Relaxed surfaces of MnPb2O4 (P42/mbc)

Miller indices refer to the conventional cell with roughly a = 8.6 Å, c = 6.0 Å. A slab's termination, or an adsorbate's site, needn't be the most stable one. Unless it was free, the lattice is the bulk crystal's, which may come from another functional.

A (110) slab with CH3 added as an adsorbate (CH3Mn8O32Pb16, net moment 1 μB), relaxed in r2SCAN with the first 36 atoms held:
60
Lattice="5.886 0 0 0 12.1066 0 0 0 26.3117" pbc="T T F"
Pb 2.943 7.587 6.258
Pb 0 10.573 6.258
O 1.472 9.08 6.757
O 4.415 9.08 6.757
Pb 2.943 0.541 7.576
Pb 0 5.513 7.576
O 2.943 2.944 7.91
O 0 3.11 7.91
O 2.943 7.78 8.549
O 0 10.38 8.549
O 0 7.856 8.745
Mn 1.472 9.08 8.696
Mn 4.415 9.08 8.696
O 2.943 10.304 8.745
O 1.51 1.125 9.081
O 4.376 1.125 9.081
Mn 1.472 3.027 9.104
Mn 4.415 3.027 9.104
O 1.433 4.929 9.081
O 4.453 4.929 9.081
Pb 0 0.043 10.162
Pb 2.943 6.01 10.162
O 0 2.855 10.407
O 2.943 3.198 10.407
O 1.472 9.08 10.55
O 4.415 9.08 10.55
Pb 0 7.847 11.624
Pb 2.943 10.312 11.624
Pb 2.943 1.794 12.188
Pb 0 4.259 12.188
O 1.472 3.027 13.261
O 4.415 3.027 13.261
O 2.943 8.908 13.405
O 0 9.251 13.405
Pb 2.943 6.097 13.65
Pb 0 12.063 13.65
O 1.387 7.21 14.668
O 4.469 7.19 14.749
Mn 1.522 9.079 14.659
Mn 4.355 9.076 14.689
O 1.532 10.952 14.704
O 4.376 10.967 14.774
O 0.007 4.255 15.027
O 2.936 1.806 15.061
Mn 1.476 3.03 15.141
Mn 4.416 3.027 15.116
O 2.729 4.509 15.327
O 0.215 1.562 15.362
O 2.932 9.119 15.871
O 0.003 9.009 15.962
Pb 0.049 6.271 16.117
Pb 2.901 11.841 16.145
H 0.006 10.841 16.915
O 1.475 3.072 17.079
O 4.416 3.071 17.074
C 0.009 9.77 17.142
Pb 0.006 1.606 17.625
Pb 2.946 4.563 17.579
H 0.906 9.532 17.721
H 5.003 9.532 17.731
